Relaxed structures from a DFT study of a Si dangling bond (backed by two Si and one Ge) near the interface of HfO2/SiO2 on Si0.75Ge0.25(001) strained to Si

They can include metastable forms and reference structures, such as a clean host or a free molecule. Learned potentials proposed many of the starting structures, and made any amorphous part.

A reaction's end (Ge22H5Hf33O130Si100, net moment 1 μB), relaxed in r2SCAN:
290
Lattice="10.8885 0 0 0 10.8885 0 1.0626 -0.3853 38.1647" pbc="T T T"
O 2.841 2.771 0.082
O 8.31 8.141 0.129
Si 4.048 3.867 0.223
Si 9.476 9.275 0.199
Si 1.593 1.753 0.328
Si 1.998 7.063 0.294
Si 4.069 9.395 0.28
Si 7.204 6.985 0.401
Si 7.503 1.807 0.487
Si 9.142 3.577 0.485
Ge 2.826 0.062 1.541
Si 0.243 8.143 1.498
Si 8.516 0.056 1.635
Si 5.677 2.779 1.608
Si 3.071 5.512 1.638
Ge 5.588 8.186 1.629
Ge 8.303 5.395 1.733
Ge 0.066 2.76 1.765
Si 4.293 1.381 2.937
Ge 1.557 4.217 2.995
Si 9.808 6.795 2.961
Si 1.518 9.527 2.969
Ge 7.019 9.62 2.967
Si 6.915 4.097 3.134
Si 4.335 6.812 3.109
Si 9.766 1.299 3.174
Ge 8.402 8.166 4.346
Si 5.612 0.047 4.371
Ge 2.931 2.742 4.356
Si 8.345 2.719 4.426
Si 0.202 5.513 4.433
Si 2.91 8.205 4.368
Si 0.258 -0.04 4.469
Si 5.65 5.479 4.513
Si 1.588 1.374 5.801
Si 6.974 1.373 5.752
Si 4.257 4.112 5.784
Si 9.734 4.102 5.777
Si 7.041 6.837 5.822
Si 1.565 6.859 5.755
Si 9.74 9.526 5.774
Si 4.285 9.554 5.766
Ge 8.353 0.008 7.135
Ge 5.61 2.724 7.143
Si 2.966 0.049 7.163
Si 0.209 2.738 7.157
Ge 2.904 5.488 7.162
Si 8.409 5.479 7.169
Si 5.655 8.201 7.164
Ge 11.068 8.154 7.17
Si 9.734 1.376 8.522
Si 1.542 4.11 8.548
Ge 6.998 4.127 8.538
Si 4.315 6.826 8.546
Ge 1.571 9.573 8.54
Si 4.292 1.377 8.585
Si 9.722 6.805 8.598
Si 7.006 9.541 8.561
Si 5.688 0.034 9.934
Si 11.034 0.007 9.905
Ge 8.357 2.707 9.947
Si 2.947 2.798 9.9
Si 5.631 5.474 9.944
Si 11.093 5.453 9.949
Si 8.357 8.187 9.943
Ge 2.962 8.182 9.957
Si 1.546 1.403 11.128
Si 9.697 4.121 11.286
Si 1.56 6.811 11.327
Si 6.983 6.833 11.292
Si 9.695 9.546 11.347
Si 4.37 9.571 11.294
Si 7 1.35 11.395
Si 4.308 4.118 11.357
Ge 2.947 0.111 12.51
Ge 11.055 2.667 12.543
Si 2.975 5.536 12.703
Ge 8.328 5.476 12.7
Si 11.091 8.182 12.681
Si 8.341 -0.016 12.792
Si 5.661 2.736 12.765
Ge 5.674 8.2 12.76
Ge 1.566 4.072 13.886
Si 1.636 9.597 13.878
Si 4.293 1.327 14.078
Si 9.771 1.323 14.063
Si 9.745 6.846 14.081
Si 6.982 4.102 14.173
Si 4.232 6.909 14.192
Ge 7.055 9.531 14.354
Si 2.643 2.5 15.233
Si 10.923 5.21 15.236
Si 0.542 0.178 15.303
Si 8.716 2.965 15.325
Si 5.043 10.39 15.349
Si 3.245 8.762 15.352
Si 5.836 5.762 15.456
Si 8.258 7.831 15.631
O 1.567 1.377 15.743
O 9.819 4.101 15.802
O 7.058 6.759 15.891
H 0.802 5.821 16.341
O 3.066 3.304 16.579
O 8.197 2.179 16.664
O 11.184 10.25 16.712
O 2.467 8.646 16.826
O 5.109 5.426 16.881
O 8.901 8.073 17.127
Si 1.271 9.365 17.684
O 6.481 3.549 18.003
Si 2.595 3.373 18.125
Si 7.868 2.72 18.154
O 1.073 3.973 18.241
O 10.043 5.911 18.164
Si 5.318 4.637 18.268
Si 9.788 7.498 18.368
O 11.217 8.255 18.389
O 9.229 3.476 18.649
O 2.686 1.894 18.744
O 3.833 4.207 18.793
Si 10.508 4.491 18.815
O 1.964 10.261 18.84
O 7.451 1.528 19.135
H 5.082 8.446 19.283
O 5.956 5.543 19.451
H 5.051 7.725 19.512
Si 2.069 0.753 19.69
O 8.998 7.736 19.792
O 0.569 1.278 20.054
O 6.674 10.106 20.147
Si 7.535 0.575 20.424
O 10.725 4.732 20.387
O 9.128 0.273 20.606
O 2.931 0.56 21.036
Si 6.38 5.165 20.974
Si 10.396 1.036 21.223
O 7.825 4.515 21.247
Si 9.178 7.986 21.39
Hf 5.975 8.792 21.425
O 5.272 4.134 21.595
O 6.357 6.643 21.667
O 7.074 1.242 21.812
O 3.257 5.753 21.824
O 10.343 8.95 21.763
Hf 9.714 4.461 21.998
O 10.037 2.417 22.072
O 4.147 8.227 22.118
O 9.305 6.574 22.238
O 7.823 8.558 22.195
O 2.833 3.133 22.323
O 1.543 7.689 22.31
Si 3.877 4.35 22.353
O 11.048 0.276 22.499
Si 3.001 7.168 22.553
O 5.387 10.272 22.717
Hf 3.136 1.02 22.954
O 11.288 4.816 23.309
Hf 0.682 9.224 23.291
Hf 7.562 6.627 23.492
O 2.569 9.948 23.455
Hf 6.564 0.84 23.687
O 4.889 1.949 23.739
O 1.583 1.806 23.903
O 3.83 4.582 24.01
O 6.461 4.992 23.979
Hf 10.427 1.528 24.125
O 8.851 4.852 24.109
O 8.403 1.967 24.171
O 3.325 7.176 24.224
O 5.87 7.59 24.224
Hf 1.835 3.819 24.339
Hf 4.439 9.171 24.266
O 11.451 7.814 24.821
Hf 10.417 6.021 24.898
O 8.716 7.438 24.947
O 10.625 10.585 24.893
O 6.211 10.131 25.04
O 3.706 0.33 25.212
Hf 7.495 3.591 25.172
Hf 5.029 5.902 25.152
O 10.987 3.064 25.42
O 1.365 5.466 25.637
O 6.568 1.655 25.7
Hf 4.53 2.184 25.879
O 2.707 3.001 26.064
O 5.579 3.994 26.091
Hf 2.147 7.303 26.171
O 3.703 8.761 26.177
O 6.691 6.251 26.489
O 3.75 6.007 26.675
O 8.591 9.753 26.68
O 9.772 5.978 26.771
Hf 6.806 -0.261 26.907
Hf 8.285 7.57 26.943
Hf 10.51 10.403 26.948
O 1.444 0.76 27.004
O 1.269 9.103 27.027
O 7.986 3.738 27.066
Hf 3.01 10.458 27.054
O 9.914 1.436 27.188
Hf 0.93 2.7 27.318
O 4.681 0.872 27.509
O 6.48 8.801 27.712
Hf 6.5 4.897 28.056
O 1.937 6.89 28.235
O 9.963 7.929 28.178
O 7.255 1.113 28.344
O 10.378 3.896 28.361
Hf 8.866 2.475 28.533
O 2.229 3.776 28.482
O 4.894 3.65 28.615
Hf 3.369 5.456 28.656
O 8.012 6.155 28.713
Hf 9.944 5.837 28.91
O 5.215 6.371 29.011
O 2.762 9.705 29.019
O 10.608 10.318 29.032
Hf 0.824 8.495 29.134
Hf 5.587 1.859 29.361
O 0.914 1.85 29.505
Hf 5.755 8.313 29.545
O 7.289 3.449 29.561
O 5.398 10.469 29.819
O 3.718 1.49 30.053
O 11.056 6.922 30.273
O 9.267 1.862 30.43
Hf 2.347 2.952 30.359
O 2.894 5.095 30.543
O 7.372 8.194 30.522
Hf 10.889 0.473 30.742
Hf 3.592 10.345 30.674
O 9.527 4.649 30.893
O 4.39 8.452 31.044
O 0.913 9.345 31.043
O 5.841 2.485 31.395
Hf 7.918 3.225 31.55
O 1.937 0.841 31.759
O 1.043 3.67 31.811
Si 10.565 4.487 32.112
Si 7.7 8.389 32.092
O 3.491 3.362 32.23
O 7.061 4.911 32.225
Hf 11.153 7.852 32.296
O 9.871 0.075 32.434
O 2.38 7.195 32.417
O 9.16 7.827 32.359
O 7.45 9.936 32.469
Hf 2.501 5.166 32.617
Si 4.822 2.583 32.67
O 7.796 1.689 32.787
O 11.222 5.796 32.779
O 6.487 7.574 32.905
O 3.2 9.82 32.856
O 4.252 1.1 33.044
Si 8.398 0.229 33.078
Si 2.739 0.459 33.146
O 4.712 5.926 33.094
Hf 4.042 7.934 33.113
O 9.742 3.57 33.211
Si 6.362 5.921 33.239
O 5.432 3.305 34.002
O 11.188 8.707 34.087
O 1.914 0.766 34.464
O 2.426 5.173 34.58
O 8.252 0.047 34.703
O 7.174 5.824 34.653
Si 9.965 3.419 34.872
O 3.404 7.588 34.972
O 11.493 2.871 35.208
O 8.774 2.491 35.413
O 9.626 4.899 35.414
O 9.248 7.455 35.394
O 3.476 2.531 35.48
Si 5.103 2.784 35.528
Si 10.747 8.124 35.517
Si 1.943 1.95 35.582
Si 8.477 6.046 35.609
Si 2.427 6.427 35.598
Si 7.792 1.223 35.71
O 6.18 1.549 35.665
O 11.808 6.959 35.881
O 5.439 3.78 36.779
O 10.808 9.2 36.766
O 1.849 1.263 37.047
O 2.838 5.856 37.068
O 7.864 5.973 37.113
O 8.115 0.76 37.215
H 5.785 9.584 37.238
H 10.706 3.629 37.334
O 4.017 7.912 37.969

A reaction's end (Ge22H5Hf33O130Si100, net moment 1 μB), relaxed in r2SCAN:
290
Lattice="10.8885 0 0 0 10.8885 0 1.0626 -0.3853 38.1647" pbc="T T T"
O 2.84 2.77 0.079
O 8.308 8.14 0.127
Si 4.046 3.867 0.223
Si 9.474 9.275 0.201
Si 1.592 1.753 0.328
Si 1.996 7.061 0.294
Si 4.066 9.393 0.278
Si 7.203 6.984 0.401
Si 7.501 1.806 0.487
Si 9.14 3.576 0.485
Ge 2.824 0.061 1.54
Si 0.241 8.142 1.498
Si 8.513 0.055 1.634
Si 5.674 2.778 1.607
Si 3.068 5.51 1.638
Ge 5.585 8.184 1.627
Ge 8.3 5.394 1.732
Ge 0.064 2.759 1.764
Si 4.29 1.38 2.935
Ge 1.554 4.215 2.995
Si 9.805 6.794 2.96
Si 1.516 9.526 2.968
Ge 7.016 9.618 2.966
Si 6.912 4.096 3.132
Si 4.332 6.811 3.109
Si 9.763 1.298 3.174
Ge 8.398 8.164 4.345
Si 5.608 0.045 4.369
Ge 2.928 2.74 4.355
Si 8.341 2.717 4.425
Si 0.198 5.512 4.432
Si 2.907 8.204 4.367
Si 0.254 -0.041 4.467
Si 5.647 5.477 4.512
Si 6.969 1.371 5.749
Si 1.584 1.372 5.8
Si 4.253 4.11 5.783
Si 9.73 4.1 5.776
Si 7.037 6.835 5.821
Si 1.562 6.858 5.753
Si 9.736 9.524 5.772
Si 4.281 9.553 5.764
Ge 8.348 0.007 7.132
Ge 5.606 2.72 7.141
Si 2.962 0.046 7.162
Si 0.204 2.736 7.155
Ge 2.9 5.487 7.159
Si 8.405 5.477 7.167
Si 5.651 8.199 7.161
Ge 11.064 8.152 7.168
Si 9.729 1.374 8.519
Si 1.538 4.109 8.545
Ge 6.993 4.123 8.535
Si 4.31 6.825 8.543
Ge 1.566 9.571 8.539
Si 4.287 1.374 8.584
Si 9.718 6.803 8.597
Si 7.001 9.54 8.558
Si 5.683 0.03 9.932
Si 11.029 0.005 9.901
Ge 8.353 2.705 9.945
Si 2.94 2.796 9.898
Si 5.625 5.471 9.939
Si 11.09 5.451 9.947
Si 8.351 8.186 9.939
Ge 2.957 8.18 9.957
Si 1.537 1.402 11.126
Si 9.694 4.119 11.283
Si 1.556 6.808 11.327
Si 6.977 6.829 11.284
Si 9.691 9.545 11.344
Si 4.365 9.568 11.294
Si 6.995 1.347 11.391
Si 4.301 4.116 11.353
Ge 2.94 0.112 12.505
Ge 11.048 2.665 12.546
Si 2.97 5.532 12.704
Ge 8.326 5.478 12.692
Si 11.084 8.181 12.678
Si 8.337 -0.018 12.788
Si 5.655 2.735 12.757
Ge 5.668 8.191 12.755
Ge 1.559 4.069 13.889
Si 1.629 9.596 13.872
Si 4.285 1.33 14.071
Si 9.761 1.323 14.066
Si 9.738 6.846 14.079
Si 6.979 4.103 14.159
Si 4.227 6.903 14.194
Ge 7.051 9.523 14.342
Si 2.637 2.498 15.236
Si 10.913 5.21 15.235
Si 0.535 0.176 15.299
Si 8.702 2.97 15.324
Si 3.239 8.761 15.344
Si 5.035 10.38 15.314
Si 5.836 5.752 15.453
Si 8.25 7.83 15.632
O 1.565 1.37 15.743
O 9.809 4.102 15.803
O 7.054 6.753 15.889
H 0.788 5.825 16.341
O 3.061 3.297 16.585
O 8.162 2.197 16.662
O 11.171 10.244 16.704
O 2.461 8.653 16.819
O 5.125 5.388 16.875
O 8.888 8.077 17.13
Si 1.263 9.365 17.677
Si 2.578 3.389 18.126
O 6.453 3.513 18.081
Si 7.855 2.704 18.167
O 1.056 3.988 18.226
O 10.02 5.912 18.168
H 4.64 0.611 18.252
Si 5.309 4.638 18.286
Si 9.778 7.501 18.369
O 11.211 8.251 18.382
H 5.149 0.129 18.494
O 9.215 3.471 18.652
O 2.65 1.916 18.76
O 3.814 4.224 18.798
Si 10.491 4.491 18.811
O 1.946 10.27 18.831
O 7.489 1.474 19.125
O 5.95 5.565 19.452
Si 2.046 0.755 19.688
O 9.001 7.742 19.802
O 11.43 1.266 20.053
O 6.675 10.056 20.155
Si 7.534 0.536 20.426
O 10.722 4.723 20.384
O 9.121 0.232 20.644
O 2.909 0.564 21.036
Si 6.386 5.175 20.967
Si 10.386 1.02 21.234
O 7.829 4.517 21.241
Si 9.194 7.984 21.397
Hf 5.997 8.784 21.481
O 5.28 4.145 21.595
O 6.383 6.647 21.672
O 7.056 1.216 21.803
O 3.247 5.745 21.826
O 10.364 8.944 21.762
Hf 9.715 4.453 21.994
O 4.144 8.217 22.043
O 10.028 2.406 22.075
O 9.319 6.568 22.242
O 7.854 8.559 22.229
O 2.846 3.13 22.326
O 1.546 7.684 22.317
Si 3.884 4.352 22.352
O 11.056 0.272 22.508
Si 3.01 7.172 22.533
O 5.39 10.264 22.738
Hf 3.139 1.022 22.946
O 11.29 4.804 23.309
Hf 0.693 9.222 23.294
Hf 7.58 6.624 23.497
O 2.586 9.942 23.453
Hf 6.572 0.84 23.694
O 4.894 1.944 23.744
O 1.59 1.804 23.904
O 3.837 4.586 24.01
O 6.466 4.994 23.98
Hf 10.433 1.528 24.13
O 8.857 4.851 24.114
O 8.405 1.965 24.169
O 3.344 7.194 24.209
O 5.877 7.603 24.201
Hf 1.843 3.818 24.337
Hf 4.435 9.183 24.291
O 11.46 7.815 24.827
Hf 10.427 6.019 24.898
O 10.633 10.587 24.899
O 8.728 7.439 24.951
Hf 5.036 5.91 25.144
O 6.217 10.136 25.052
O 3.712 0.323 25.222
Hf 7.499 3.592 25.173
O 10.995 3.064 25.422
O 1.377 5.467 25.631
O 6.574 1.659 25.705
Hf 4.536 2.185 25.881
O 2.713 3 26.064
O 5.584 3.998 26.091
Hf 2.154 7.303 26.174
O 3.713 8.759 26.193
O 6.696 6.259 26.483
O 3.757 6.009 26.67
O 8.598 9.755 26.684
O 9.786 5.981 26.772
Hf 6.815 -0.259 26.917
Hf 8.294 7.572 26.945
O 1.451 0.762 27.011
O 1.278 9.106 27.032
Hf 10.517 10.405 26.953
O 7.992 3.743 27.065
Hf 3.016 10.46 27.067
O 9.919 1.438 27.191
Hf 0.935 2.701 27.319
O 4.687 0.878 27.514
O 6.489 8.803 27.716
Hf 6.505 4.902 28.05
O 1.942 6.889 28.233
O 9.97 7.932 28.181
O 7.262 1.119 28.35
O 10.385 3.899 28.362
Hf 8.872 2.48 28.536
O 2.236 3.777 28.481
O 4.9 3.656 28.614
Hf 3.376 5.456 28.654
O 8.018 6.159 28.708
Hf 9.95 5.84 28.912
O 5.22 6.374 29.008
O 2.766 9.707 29.029
O 10.614 10.32 29.036
Hf 0.83 8.497 29.139
Hf 5.593 1.867 29.362
O 0.918 1.853 29.506
Hf 5.76 8.314 29.547
O 7.294 3.455 29.561
O 5.406 10.471 29.819
O 3.724 1.493 30.054
O 11.063 6.922 30.274
O 9.272 1.867 30.432
Hf 2.351 2.954 30.36
O 2.9 5.098 30.541
O 7.377 8.19 30.524
Hf 10.893 0.476 30.745
Hf 3.604 10.349 30.68
O 9.53 4.654 30.892
O 4.397 8.455 31.047
O 0.911 9.347 31.047
O 5.844 2.492 31.395
Hf 7.922 3.229 31.552
O 1.941 0.842 31.759
O 1.046 3.674 31.81
Si 10.568 4.49 32.111
Si 7.703 8.39 32.094
O 3.493 3.364 32.23
O 7.065 4.915 32.224
Hf 11.155 7.854 32.3
O 9.873 0.08 32.435
O 2.384 7.198 32.417
O 9.163 7.827 32.362
O 7.454 9.937 32.466
Hf 2.504 5.169 32.616
Si 4.825 2.587 32.67
O 7.796 1.691 32.785
O 11.225 5.798 32.781
O 6.49 7.576 32.908
O 3.205 9.823 32.858
O 4.256 1.101 33.04
Si 8.399 0.231 33.077
Si 2.742 0.461 33.147
O 4.714 5.928 33.094
Hf 4.045 7.936 33.117
O 9.743 3.572 33.208
Si 6.364 5.923 33.24
O 5.433 3.308 34.002
O 11.189 8.71 34.089
O 1.916 0.768 34.463
O 2.429 5.175 34.578
O 8.251 0.048 34.701
O 7.175 5.824 34.654
Si 9.966 3.42 34.87
O 3.406 7.588 34.973
O 11.494 2.872 35.204
O 8.774 2.492 35.41
O 9.627 4.9 35.411
O 9.249 7.456 35.393
O 3.476 2.532 35.477
Si 5.103 2.786 35.529
Si 10.748 8.125 35.519
Si 1.944 1.952 35.581
Si 8.479 6.047 35.61
Si 2.428 6.427 35.599
Si 7.792 1.224 35.709
O 6.18 1.551 35.663
O 11.809 6.959 35.879
O 5.438 3.782 36.779
O 10.808 9.2 36.767
O 1.848 1.265 37.045
O 2.837 5.854 37.068
O 7.865 5.972 37.112
O 8.115 0.76 37.213
H 5.782 9.581 37.236
H 10.702 3.627 37.332
O 4.014 7.91 37.968

A reaction's end (Ge22H5Hf33O130Si100, net moment 1 μB), relaxed in r2SCAN:
290
Lattice="10.8885 0 0 0 10.8885 0 1.0626 -0.3853 38.1647" pbc="T T T"
O 2.853 2.763 0.126
Si 4.059 3.862 0.216
O 8.323 8.134 0.165
Si 9.488 9.269 0.183
Si 1.6 1.748 0.325
Si 2.009 7.051 0.27
Si 4.085 9.39 0.269
Si 7.215 6.975 0.39
Si 7.513 1.797 0.468
Si 9.157 3.569 0.474
Ge 2.839 0.052 1.543
Si 0.259 8.135 1.49
Si 8.528 0.051 1.629
Si 5.693 2.773 1.605
Si 3.078 5.506 1.635
Ge 5.6 8.179 1.631
Ge 8.314 5.38 1.733
Ge 0.071 2.752 1.773
Si 4.309 1.372 2.926
Si 9.822 6.785 2.944
Ge 1.568 4.209 2.986
Si 1.53 9.515 2.963
Ge 7.033 9.613 2.957
Si 6.927 4.085 3.132
Si 4.343 6.804 3.103
Si 9.772 1.288 3.174
Ge 8.415 8.154 4.344
Si 5.624 0.037 4.373
Ge 2.943 2.731 4.356
Si 8.354 2.708 4.431
Si 0.207 5.5 4.434
Si 2.92 8.195 4.369
Si 5.659 5.468 4.51
Si 0.268 10.836 4.466
Si 1.576 6.844 5.748
Si 1.598 1.361 5.795
Si 6.986 1.359 5.751
Si 4.269 4.099 5.778
Si 9.744 4.088 5.776
Si 7.052 6.824 5.814
Si 4.296 9.542 5.762
Si 9.753 9.511 5.767
Ge 8.365 -0.01 7.141
Ge 5.621 2.71 7.148
Si 2.976 0.035 7.164
Si 0.22 2.724 7.159
Ge 2.914 5.471 7.165
Si 8.418 5.465 7.169
Ge 11.078 8.138 7.172
Si 5.668 8.187 7.164
Si 9.746 1.36 8.52
Si 1.553 4.093 8.549
Ge 7.009 4.112 8.536
Si 4.329 6.81 8.539
Ge 1.58 9.558 8.534
Si 4.302 1.361 8.583
Si 9.732 6.788 8.595
Si 7.018 9.521 8.563
Si 5.698 0.018 9.936
Si 11.045 -0.012 9.914
Si 2.96 2.782 9.907
Si 8.368 8.165 9.949
Ge 8.365 2.687 9.955
Si 11.102 5.435 9.952
Si 5.641 5.458 9.953
Ge 2.971 8.165 9.957
Si 1.566 1.379 11.127
Si 9.706 4.102 11.284
Si 1.573 6.793 11.322
Si 6.996 6.809 11.298
Si 4.383 9.546 11.285
Si 9.704 9.525 11.35
Si 7.006 1.331 11.398
Si 4.322 4.1 11.364
Ge 2.965 0.09 12.522
Ge 11.066 2.64 12.547
Ge 8.333 5.442 12.724
Si 2.987 5.524 12.707
Si 11.105 8.159 12.684
Si 8.34 -0.045 12.793
Si 5.672 2.719 12.779
Ge 5.689 8.175 12.761
Ge 1.566 4.063 13.872
Si 1.657 9.569 13.875
Si 9.779 1.289 14.047
Si 4.295 1.317 14.085
Si 9.754 6.827 14.078
Si 6.988 4.07 14.203
Si 4.242 6.899 14.195
Ge 7.039 9.512 14.35
Si 2.636 2.496 15.236
Si 10.93 5.189 15.246
Si 0.548 0.148 15.301
Si 8.731 2.91 15.348
Si 3.266 8.759 15.374
Si 5.067 10.411 15.419
Si 5.836 5.745 15.485
Si 8.266 7.821 15.628
O 1.563 1.36 15.707
O 9.835 4.062 15.771
O 7.08 6.733 15.854
H 0.829 5.795 16.335
O 3.035 3.31 16.567
O 8.254 2.088 16.67
O 11.189 10.221 16.693
H 5.323 -0.045 16.821
O 2.475 8.649 16.822
O 5.099 5.447 16.896
O 8.922 8.081 17.095
Si 1.276 9.354 17.697
O 6.437 3.469 17.769
Si 7.833 2.702 18.13
Si 2.568 3.369 18.128
O 10.04 5.901 18.097
O 1.047 3.975 18.22
Si 5.332 4.567 18.242
Si 9.792 7.481 18.35
O 11.229 8.223 18.359
O 9.176 3.508 18.59
O 2.633 1.88 18.711
O 3.836 4.173 18.769
Si 10.474 4.49 18.802
O 1.939 10.268 18.837
O 7.384 1.606 19.19
O 6.089 5.307 19.441
H 5.454 7.923 19.47
Si 2.017 0.763 19.697
O 9.003 7.717 19.751
O 11.394 1.271 20.022
O 6.588 10.209 20.227
O 10.682 4.739 20.363
Si 7.475 0.635 20.488
O 9.071 0.318 20.613
O 2.858 0.597 21.042
Si 6.39 5.043 21.007
Hf 5.894 8.59 21.107
Si 10.358 1.048 21.227
O 7.832 4.413 21.32
Si 9.147 7.977 21.358
O 5.241 4.061 21.617
O 6.322 6.532 21.654
O 10.303 8.945 21.748
O 3.322 5.81 21.818
O 7.057 1.33 21.869
Hf 9.719 4.47 22.024
O 10.05 2.435 22.077
O 7.739 8.488 22.059
O 9.294 6.568 22.209
O 4.197 8.315 22.16
O 2.803 3.177 22.346
O 1.588 7.759 22.256
Si 3.866 4.379 22.378
O 11.002 0.275 22.494
Si 3.034 7.222 22.545
O 5.006 10.644 22.818
Hf 3.209 1.007 22.958
O 11.3 4.842 23.314
Hf 0.663 9.239 23.276
Hf 7.538 6.669 23.462
O 2.51 9.989 23.531
Hf 6.453 0.92 23.704
O 1.583 1.803 23.928
O 4.86 2.148 23.859
O 3.8 4.649 24.024
O 6.459 5.026 23.985
Hf 10.43 1.543 24.123
O 8.853 4.875 24.106
O 8.407 2.023 24.204
O 3.321 7.217 24.212
O 5.873 7.611 24.238
Hf 4.463 9.238 24.234
Hf 1.837 3.808 24.333
O 11.445 7.822 24.795
Hf 10.418 6.03 24.899
O 8.71 7.453 24.936
O 10.605 10.597 24.896
O 6.276 10.134 24.964
Hf 5.029 5.943 25.149
Hf 7.504 3.622 25.164
O 3.741 0.391 25.268
O 10.973 3.099 25.426
O 1.359 5.493 25.649
O 6.556 1.665 25.743
Hf 4.525 2.252 25.952
O 2.687 3.041 26.092
O 5.591 4.049 26.114
Hf 2.148 7.333 26.139
O 3.699 8.798 26.151
O 6.685 6.285 26.512
O 3.747 6.044 26.677
O 8.589 9.758 26.692
O 9.75 5.99 26.771
Hf 6.806 -0.235 26.864
Hf 8.277 7.583 26.926
Hf 10.508 10.42 26.935
O 1.437 0.78 27.018
O 1.258 9.116 27.02
Hf 3.015 10.48 27.038
O 7.98 3.746 27.076
O 9.911 1.452 27.19
Hf 0.913 2.722 27.302
O 4.69 0.864 27.558
O 6.448 8.837 27.704
Hf 6.483 4.9 28.044
O 1.924 6.906 28.229
O 9.957 7.931 28.185
O 7.263 1.091 28.355
O 10.364 3.904 28.374
Hf 8.849 2.481 28.523
O 2.205 3.8 28.496
O 4.881 3.614 28.587
Hf 3.344 5.482 28.635
O 8.001 6.151 28.726
Hf 9.928 5.85 28.896
O 5.197 6.373 29.016
O 2.765 9.697 29.011
O 10.604 10.327 29.036
Hf 0.82 8.505 29.118
Hf 5.583 1.83 29.356
O 0.913 1.859 29.53
Hf 5.743 8.323 29.526
O 7.267 3.438 29.567
O 5.386 10.469 29.862
O 3.709 1.486 30.08
O 11.048 6.933 30.281
O 9.255 1.865 30.437
Hf 2.353 2.961 30.351
O 2.909 5.111 30.547
O 7.36 8.206 30.515
Hf 10.881 0.483 30.732
Hf 3.566 10.338 30.67
O 9.512 4.644 30.916
O 4.378 8.443 31.048
O 0.932 9.352 31.039
O 5.839 2.474 31.411
Hf 7.909 3.219 31.533
O 1.932 0.838 31.784
O 1.048 3.685 31.81
Si 10.563 4.489 32.117
Si 7.693 8.403 32.079
O 3.489 3.369 32.241
O 7.067 4.908 32.238
Hf 11.148 7.854 32.263
O 9.873 0.073 32.441
O 2.373 7.202 32.426
O 9.154 7.848 32.362
O 7.441 9.947 32.471
Hf 2.495 5.173 32.593
Si 4.818 2.586 32.673
O 7.806 1.703 32.816
O 11.213 5.803 32.787
O 6.491 7.58 32.906
O 3.214 9.825 32.879
Si 8.399 0.234 33.071
O 4.246 1.12 33.099
O 4.716 5.93 33.102
Hf 4.047 7.938 33.089
Si 2.741 0.459 33.157
O 9.768 3.564 33.234
Si 6.364 5.928 33.232
O 5.43 3.314 34.011
O 11.199 8.697 34.083
O 1.919 0.761 34.487
O 2.424 5.166 34.576
O 8.257 0.041 34.705
O 7.177 5.831 34.657
Si 9.977 3.418 34.877
O 3.416 7.59 34.98
O 11.501 2.872 35.247
O 8.796 2.487 35.449
O 9.63 4.891 35.442
O 9.26 7.451 35.417
O 3.482 2.53 35.526
Si 5.108 2.784 35.522
Si 10.764 8.114 35.502
Si 1.95 1.949 35.586
Si 8.483 6.043 35.599
Si 2.439 6.426 35.575
Si 7.801 1.221 35.699
O 6.19 1.557 35.685
O 11.826 6.963 35.91
O 5.444 3.778 36.789
O 10.81 9.196 36.764
O 1.852 1.259 37.063
O 2.854 5.845 37.058
O 7.867 5.972 37.114
O 8.114 0.743 37.215
H 5.803 9.581 37.233
H 10.745 3.645 37.344
O 4.034 7.905 37.981
